Computed properties of Al3C2F (P-4m2)

Al3C2F was modelled from Ti3C2F (P-4m2; itself a randomly generated crystal) by replacing Ti by Al.

How was it computed?
VASP relaxed the cell in PBE, with PBE PAW potentials (C, F, Al), a 520 eV cutoff, Gaussian smearing of 0.1 eV. A copy was also relaxed with the machine-learned potential PET-OMat-S.

Computing times, on virtual CPUs of a shared server
Method | k-points | One run
PBE (VASP) | 13×13×5 | 47 s on 1 CPU
r2SCAN (VASP) | 13×13×5 | 2.8 min on 1 CPU
PET-OMat-S | n/a | under 1 s on 1 CPU
One run is the wall time to compute the 6-atom cell from scratch, at fixed geometry with those k-points, plus any analysis of its bands, orbitals and charges, which differs between methods.

A machine-learned potential finds that this structure, once disturbed, distorts and gains at least 445 meV per atom. The density of states is a broadened average over interpolated bands, and can be 20% or more from the value at the Fermi level itself. The formation energy's elemental references include diamond-cubic C.

Where are the atoms?
{"space_group": "P-4m2 (No. 115)", "abc_angstrom": [2.904, 2.904, 7.79], "angles": [90, 90, 90], "sites": [["C", "2g", 0, 0.5, 0.31], ["F", "1a", 0, 0, 0], ["Al", "2g", 0.5, 0, 0.2246], ["Al", "1d", 0, 0, 0.5]]}

What does the calculation predict?
Formation energy (eV/atom): PBE gives −0.291
Volume per atom (Å³): PBE gives 10.95, PET-OMat-S gives 10.95
Density of states at E_F (states/eV per atom): PBE gives 0.14

It has no band gap in PBE, and the states at the Fermi level are mainly C p.

What is known of its stability?
At 0 K, PET-OMat-S finds it unstable, with imaginary vibration at the zone centre (down to 134i cm⁻¹).